Relaxed structures: P-4m2 AlInP2(100) [zincblende (110)] on I41/a BaMoO4(001)

4 cells of AlInP2(100) on 3 of BaMoO4(001), with [010] along [110]; the film is strained by +4.2% and −1.2% in the plane and −1.4% along its normal. The learned potential PET-MAD placed the film on the substrate, for up to three pairs of terminations. DFT then relaxed up to 6 Å on each side of the interface, with the rest of the substrate held and the rest of the film rigid, and the same atoms of each slab alone.

The interface (20 Al, 18 Ba, 20 In, 18 Mo, 72 O and 40 P atoms), relaxed in r2SCAN+rVV10:
188
Lattice="5.5882 5.5882 0 -11.1764 5.5882 0 0 0 50.4" pbc="T T F"
O -1.234 2.029 6.563
O -4.369 3.564 6.562
O 1.219 3.564 6.562
O -6.822 7.617 6.563
O -1.234 7.617 6.563
O -4.369 9.152 6.562
Ba -8.383 5.587 7.498
Ba -2.795 5.587 7.498
Ba 2.793 5.587 7.498
Mo -0.004 2.792 7.553
Mo -5.592 8.38 7.553
Mo -0.004 8.38 7.553
O 0.779 1.482 8.492
O -6.371 4.098 8.501
O -0.783 4.098 8.501
O -4.809 7.07 8.492
O 0.779 7.07 8.492
O -6.371 9.687 8.501
O -2.094 1.492 9.663
O -3.495 4.094 9.663
O 2.093 4.094 9.663
O -7.682 7.08 9.663
O -2.094 7.08 9.663
O -3.496 9.682 9.663
Ba -0.001 0.001 10.643
Mo -2.794 2.794 10.646
Mo 2.795 2.794 10.646
Ba -5.589 5.589 10.643
Ba -0.001 5.589 10.643
Mo -2.794 8.382 10.646
O -4.093 2.102 11.636
O 1.496 2.102 11.636
O -1.495 3.486 11.636
O -4.093 7.69 11.636
O -7.084 9.074 11.636
O -1.495 9.074 11.636
O -9.681 4.896 12.807
O -4.093 4.896 12.807
O 1.495 4.896 12.807
O -7.084 6.28 12.807
O -1.495 6.28 12.807
O 4.093 6.28 12.807
Ba -5.588 2.794 13.8
Ba 0 2.794 13.8
Mo -8.382 5.588 13.8
Mo -2.794 5.588 13.8
Mo 2.794 5.588 13.8
Ba -5.588 8.382 13.8
O -7.69 4.29 14.793
O -2.102 4.29 14.793
O 3.486 4.29 14.793
O -9.074 6.887 14.793
O -3.486 6.887 14.793
O 2.102 6.887 14.793
O -0.692 1.299 15.964
O -4.896 4.29 15.964
O 0.692 4.29 15.964
O -6.28 6.887 15.964
O -0.692 6.887 15.964
O -4.896 9.878 15.964
Mo 0 0 16.956
Ba -2.794 2.794 16.956
Ba 2.794 2.794 16.956
Mo -5.588 5.588 16.956
Mo 0 5.588 16.956
Ba -2.794 8.382 16.956
O -6.887 4.896 17.949
O -1.299 4.896 17.949
O 4.29 4.896 17.949
O -9.878 6.28 17.949
O -4.29 6.28 17.949
O 1.299 6.28 17.949
O -1.299 2.102 19.12
O -4.29 3.486 19.12
O 1.299 3.486 19.12
O -6.887 7.69 19.12
O -1.299 7.69 19.12
O -4.29 9.074 19.12
Mo -5.59 2.804 20.093
Mo 0.01 2.775 20.116
Ba -2.743 5.605 20.093
Mo -5.592 8.38 20.112
Ba -8.424 5.598 20.15
Ba 2.786 5.6 20.16
O -6.42 4.077 21.032
O 0.632 7.016 21.007
O 0.684 1.466 21.126
O -0.625 4.091 21.092
O -4.946 7.069 21.107
O -6.273 9.672 21.12
O -3.598 3.879 21.797
O -2.113 7.215 22.314
O -2.174 1.418 22.394
O 1.961 3.91 22.603
O -3.64 9.503 22.628
O -7.665 7.242 22.728
Ba -5.518 5.263 23.125
Mo -2.873 2.919 23.152
Ba 0.029 5.828 23.272
Ba 5.464 5.554 23.383
Mo -2.844 8.232 23.544
Mo 2.661 2.79 23.74
O -1.812 4.127 23.846
O -4.385 2.68 24.027
O -3.735 6.787 24.337
O -1.373 8.876 24.402
O 1.307 1.928 24.622
O 3.665 3.937 24.766
P -1.947 1.716 25.712
P -6.612 6.306 25.859
P -3.905 9.249 25.943
P 0.74 4.733 26.039
Al 0.281 2.453 26.115
Al -7.156 3.997 26.133
Al -4.312 6.927 26.084
Al 3.046 5.043 26.18
In -3.252 3.03 27.597
P -3.101 5.629 27.748
In -0.558 5.932 27.841
P -0.256 8.461 27.801
In -7.496 7.262 28.011
P 1.171 1.48 28.066
P 3.954 4.174 28.137
In -4.767 10.187 28.113
P -2.243 2.027 29.801
Al -3.98 6.539 29.839
Al 0.119 2.461 29.938
Al -6.756 3.773 29.861
P 0.554 4.813 29.877
Al 2.908 5.255 29.949
P -6.331 6.118 29.93
P -3.525 8.905 29.903
P 1.131 1.451 31.866
In -3.321 3.105 31.869
P 3.925 4.245 31.866
P -3.06 5.642 31.866
In -0.527 5.899 31.869
In -7.512 7.296 31.869
P -0.266 8.436 31.866
In -4.718 10.09 31.869
P -2.181 1.959 33.841
Al 0.17 2.404 33.838
Al -6.815 3.801 33.838
P 0.614 4.753 33.841
Al 2.964 5.198 33.838
P -6.372 6.15 33.841
Al -4.021 6.595 33.838
P -3.578 8.944 33.841
P 1.131 1.451 35.811
In -3.321 3.105 35.814
P 3.925 4.245 35.811
P -3.06 5.642 35.811
In -0.527 5.899 35.814
In -7.512 7.296 35.814
P -0.266 8.436 35.811
In -4.718 10.09 35.814
P -2.181 1.959 37.786
Al 0.17 2.404 37.783
Al -6.815 3.801 37.783
P 0.614 4.753 37.786
Al 2.964 5.198 37.783
P -6.372 6.15 37.786
Al -4.021 6.595 37.783
P -3.578 8.944 37.786
In -3.332 3.112 39.726
In -0.538 5.906 39.726
In -7.523 7.303 39.726
In -4.729 10.098 39.726
P 1.108 1.467 39.768
P 3.902 4.261 39.768
P -3.083 5.658 39.768
P -0.289 8.453 39.768
P -2.197 1.978 41.75
Al 0.154 2.422 41.785
Al -6.831 3.819 41.785
P 0.597 4.772 41.75
Al 2.948 5.216 41.785
P -6.388 6.169 41.75
Al -4.037 6.613 41.785
P -3.594 8.963 41.75
In -3.627 3.404 43.236
In -0.832 6.198 43.236
In -7.818 7.595 43.236
In -5.024 10.389 43.236
P 1.003 1.57 43.828
P 3.797 4.364 43.828
P -3.188 5.761 43.828
P -0.394 8.555 43.828

The strained slab of P-4m2 AlInP2(100) [zincblende (110)] alone (20 Al, 20 In and 40 P atoms), relaxed in r2SCAN+rVV10:
80
Lattice="5.5882 5.5882 0 -11.1764 5.5882 0 0 0 32" pbc="T T F"
P -2.238 2.039 6.933
P 0.556 4.833 6.933
P -6.429 6.23 6.933
P -3.635 9.024 6.933
Al -0.095 2.69 7.619
Al -7.08 4.087 7.618
Al 2.7 5.484 7.618
Al -4.286 6.881 7.619
In -3.303 3.105 9.009
In -0.509 5.899 9.009
In -7.494 7.296 9.009
In -4.7 10.09 9.009
P 1.153 1.443 9.167
P 3.947 4.237 9.167
P -3.038 5.634 9.167
P -0.244 8.428 9.167
P -2.195 1.996 11.072
Al 0.171 2.425 11.131
Al -6.814 3.822 11.131
P 0.6 4.79 11.072
Al 2.965 5.219 11.131
P -6.386 6.187 11.072
Al -4.02 6.616 11.131
P -3.591 8.981 11.072
P 1.139 1.458 13.077
In -3.313 3.111 13.08
P 3.933 4.252 13.077
P -3.053 5.649 13.077
In -0.519 5.905 13.08
In -7.504 7.303 13.08
P -0.258 8.443 13.077
In -4.71 10.097 13.08
Al 0.178 2.41 15.05
Al -6.807 3.807 15.05
Al 2.972 5.204 15.05
Al -4.013 6.601 15.05
P -2.173 1.965 15.052
P 0.621 4.76 15.052
P -6.364 6.157 15.052
P -3.57 8.951 15.052
P 1.139 1.458 17.023
In -3.313 3.111 17.026
P 3.933 4.252 17.023
P -3.053 5.649 17.023
In -0.519 5.905 17.026
In -7.504 7.303 17.026
P -0.258 8.443 17.023
In -4.71 10.097 17.026
P -2.173 1.965 18.997
Al 0.178 2.41 18.995
Al -6.807 3.807 18.995
P 0.621 4.76 18.997
Al 2.972 5.204 18.995
P -6.364 6.157 18.997
Al -4.013 6.601 18.995
P -3.57 8.951 18.997
In -3.324 3.119 20.937
In -0.53 5.913 20.937
In -7.515 7.31 20.937
In -4.721 10.104 20.937
P 1.115 1.474 20.979
P 3.91 4.268 20.979
P -3.076 5.665 20.979
P -0.282 8.459 20.979
P -2.189 1.985 22.962
Al 0.162 2.429 22.996
Al -6.823 3.826 22.996
P 0.605 4.779 22.962
Al 2.956 5.223 22.996
P -6.381 6.176 22.962
Al -4.029 6.62 22.996
P -3.587 8.97 22.962
In -3.619 3.411 24.448
In -0.825 6.205 24.448
In -7.81 7.602 24.448
In -5.016 10.396 24.448
P 1.011 1.577 25.04
P 3.805 4.371 25.04
P -3.18 5.768 25.04
P -0.386 8.562 25.04

The interface (20 Al, 18 Ba, 20 In, 18 Mo, 72 O and 40 P atoms), relaxed in r2SCAN+rVV10:
188
Lattice="5.5882 5.5882 0 -11.1764 5.5882 0 0 0 51.2" pbc="T T F"
O -1.234 2.029 6.817
O -4.369 3.564 6.816
O 1.219 3.564 6.816
O -6.822 7.617 6.817
O -1.234 7.617 6.817
O -4.369 9.152 6.816
Mo -0.004 2.792 7.808
Ba -8.383 5.587 7.752
Ba -2.795 5.587 7.752
Ba 2.793 5.587 7.752
Mo -5.592 8.38 7.808
Mo -0.004 8.38 7.808
O 0.779 1.482 8.746
O -4.809 7.07 8.746
O 0.779 7.07 8.746
O -6.371 4.098 8.755
O -0.783 4.098 8.755
O -6.371 9.687 8.755
O -2.094 1.492 9.917
O -3.495 4.094 9.918
O 2.093 4.094 9.918
O -7.682 7.08 9.917
O -2.094 7.08 9.917
O -3.496 9.682 9.918
Ba -0.001 0.001 10.897
Mo -2.794 2.794 10.9
Mo 2.795 2.794 10.9
Ba -5.589 5.589 10.897
Ba -0.001 5.589 10.897
Mo -2.794 8.382 10.9
O -4.093 2.102 11.89
O 1.496 2.102 11.89
O -1.495 3.486 11.89
O -4.093 7.69 11.89
O -7.084 9.074 11.89
O -1.495 9.074 11.89
O -9.681 4.896 13.062
O -4.093 4.896 13.062
O 1.495 4.896 13.062
O -7.084 6.28 13.062
O -1.495 6.28 13.062
O 4.093 6.28 13.062
Ba -5.588 2.794 14.054
Ba 0 2.794 14.054
Mo -8.382 5.588 14.054
Mo -2.794 5.588 14.054
Mo 2.794 5.588 14.054
Ba -5.588 8.382 14.054
O -7.69 4.29 15.047
O -2.102 4.29 15.047
O 3.486 4.29 15.047
O -9.074 6.887 15.047
O -3.486 6.887 15.047
O 2.102 6.887 15.047
O -0.692 1.299 16.218
O -4.896 4.29 16.218
O 0.692 4.29 16.218
O -6.28 6.887 16.218
O -0.692 6.887 16.218
O -4.896 9.878 16.218
Mo 0 0 17.211
Ba -2.794 2.794 17.211
Ba 2.794 2.794 17.211
Mo -5.588 5.588 17.211
Mo 0 5.588 17.211
Ba -2.794 8.382 17.211
O -6.887 4.896 18.203
O -1.299 4.896 18.203
O 4.29 4.896 18.203
O -9.878 6.28 18.203
O -4.29 6.28 18.203
O 1.299 6.28 18.203
O -1.299 2.102 19.375
O -4.29 3.486 19.375
O 1.299 3.486 19.375
O -6.887 7.69 19.375
O -1.299 7.69 19.375
O -4.29 9.074 19.375
Ba -2.775 5.589 20.289
Mo -5.595 2.807 20.35
Mo 0.001 2.794 20.372
Ba -8.43 5.606 20.41
Ba 2.797 5.611 20.414
Mo -5.593 8.386 20.37
O -6.38 4.11 21.284
O -0.666 4.1 21.342
O 0.696 7.064 21.285
O 0.647 1.48 21.396
O -4.925 7.096 21.381
O -6.275 9.687 21.372
O -3.599 3.987 22.118
O -1.987 7.194 22.248
O 1.969 3.99 22.62
O -2.218 1.462 22.786
O -7.651 7.163 22.807
O -3.6 9.566 22.756
Mo -2.887 3.017 23.439
Ba -5.635 5.31 23.441
Ba 0.085 5.851 23.536
Mo -2.796 8.152 23.474
Ba 5.494 5.568 23.627
Mo 2.669 2.814 23.727
O -1.751 4.134 24.173
O -4.361 2.777 24.372
O -3.784 6.952 24.359
O -1.452 8.684 24.504
O 1.357 2.026 24.66
O 3.717 3.808 24.787
P -2.063 1.848 26.27
P -6.56 6.278 26.388
P 0.661 4.85 26.497
P -3.861 9.276 26.467
In 0.312 2.422 26.707
In -6.975 3.829 26.734
In -4.137 6.814 26.7
In 3.111 5.033 26.768
Al -3.082 2.896 28.197
P -2.709 5.308 28.221
P 0.109 8.106 28.294
Al -0.346 5.761 28.385
P -9.666 6.722 28.499
Al -7.321 7.087 28.47
Al -4.559 9.981 28.55
P -6.866 9.421 28.567
P -2.224 2.035 30.328
In -3.794 6.387 30.334
In 0.316 2.287 30.424
In -6.58 3.623 30.365
P 0.571 4.818 30.4
In 3.102 5.082 30.431
P -6.333 6.149 30.424
P -3.532 8.938 30.43
Al -3.14 2.953 32.362
P -2.697 5.303 32.365
Al -0.346 5.747 32.362
P -9.682 6.7 32.365
Al -7.331 7.145 32.362
P 0.097 8.097 32.365
P -6.888 9.494 32.365
Al -4.537 9.939 32.362
P -2.18 2.001 34.335
In 0.354 2.257 34.338
In -6.631 3.655 34.338
P 0.615 4.795 34.335
In 3.148 5.051 34.338
P -6.371 6.192 34.335
In -3.837 6.449 34.338
P -3.577 8.986 34.335
Al -3.14 2.953 36.307
P -2.697 5.303 36.31
Al -0.346 5.747 36.307
P -9.682 6.7 36.31
Al -7.331 7.145 36.307
P 0.097 8.097 36.31
P -6.888 9.494 36.31
Al -4.537 9.939 36.307
P -2.18 2.001 38.28
In 0.354 2.257 38.283
In -6.631 3.655 38.283
P 0.615 4.795 38.28
In 3.148 5.051 38.283
P -6.371 6.192 38.28
In -3.837 6.449 38.283
P -3.577 8.986 38.28
Al -3.147 2.972 40.226
Al -0.353 5.766 40.226
Al -7.339 7.163 40.226
Al -4.545 9.957 40.226
P -2.713 5.331 40.283
P -9.698 6.728 40.283
P 0.082 8.125 40.283
P -6.904 9.522 40.283
P -2.165 1.986 42.182
P 0.629 4.78 42.182
P -6.356 6.177 42.182
P -3.562 8.971 42.182
In 0.361 2.255 42.337
In -6.625 3.652 42.337
In 3.155 5.049 42.337
In -3.83 6.446 42.337
Al -3.409 3.228 43.734
Al -0.615 6.022 43.734
Al -7.6 7.42 43.734
Al -4.806 10.214 43.734
P -2.758 5.371 44.402
P -9.744 6.769 44.402
P 0.036 8.165 44.402
P -6.95 9.563 44.402

The strained slab of P-4m2 AlInP2(100) [zincblende (110)] alone (20 Al, 20 In and 40 P atoms), relaxed in r2SCAN+rVV10:
80
Lattice="5.5882 5.5882 0 -11.1764 5.5882 0 0 0 32" pbc="T T F"
P -2.296 2.125 6.952
P 0.498 4.919 6.952
P -6.487 6.316 6.953
P -3.693 9.11 6.953
In 0.068 2.555 7.535
In -6.917 3.952 7.535
In 2.862 5.349 7.535
In -4.123 6.746 7.535
Al -3.136 2.966 8.997
P -2.701 5.325 9.034
Al -0.342 5.76 8.997
P -9.686 6.722 9.034
Al -7.327 7.157 8.997
P 0.093 8.119 9.034
P -6.892 9.516 9.034
Al -4.533 9.951 8.997
P -2.194 2.024 11.024
In 0.349 2.274 11.049
In -6.636 3.672 11.049
P 0.6 4.818 11.024
In 3.144 5.069 11.049
P -6.385 6.215 11.024
In -3.842 6.466 11.049
P -3.591 9.009 11.024
Al -3.138 2.968 13.003
P -2.695 5.317 13.005
Al -0.344 5.763 13.003
P -9.681 6.715 13.005
Al -7.33 7.16 13.003
P 0.099 8.112 13.005
P -6.886 9.509 13.005
Al -4.535 9.954 13.003
P -2.178 2.016 14.976
In 0.356 2.272 14.979
In -6.63 3.67 14.979
P 0.616 4.81 14.976
In 3.15 5.066 14.979
P -6.369 6.207 14.976
In -3.835 6.464 14.979
P -3.575 9.001 14.976
Al -3.138 2.968 16.948
Al -0.344 5.763 16.948
Al -7.33 7.16 16.948
Al -4.535 9.954 16.948
P -2.695 5.317 16.95
P -9.681 6.715 16.95
P 0.099 8.112 16.95
P -6.886 9.509 16.95
P -2.178 2.016 18.921
In 0.356 2.272 18.924
In -6.63 3.67 18.924
P 0.616 4.81 18.921
In 3.15 5.066 18.924
P -6.369 6.207 18.921
In -3.835 6.464 18.924
P -3.575 9.001 18.921
Al -3.146 2.987 20.866
P -2.711 5.346 20.923
Al -0.352 5.781 20.866
P -9.696 6.743 20.923
Al -7.337 7.178 20.866
P 0.083 8.14 20.923
P -6.902 9.537 20.923
Al -4.543 9.972 20.866
P -2.163 2.001 22.822
P 0.631 4.795 22.822
P -6.354 6.192 22.822
P -3.56 8.986 22.822
In 0.362 2.269 22.978
In -6.623 3.667 22.978
In 3.156 5.064 22.978
In -3.829 6.461 22.978
Al -3.407 3.243 24.374
Al -0.613 6.037 24.374
Al -7.599 7.434 24.374
Al -4.804 10.229 24.374
P -2.757 5.386 25.043
P -9.742 6.784 25.043
P 0.037 8.181 25.043
P -6.948 9.578 25.043
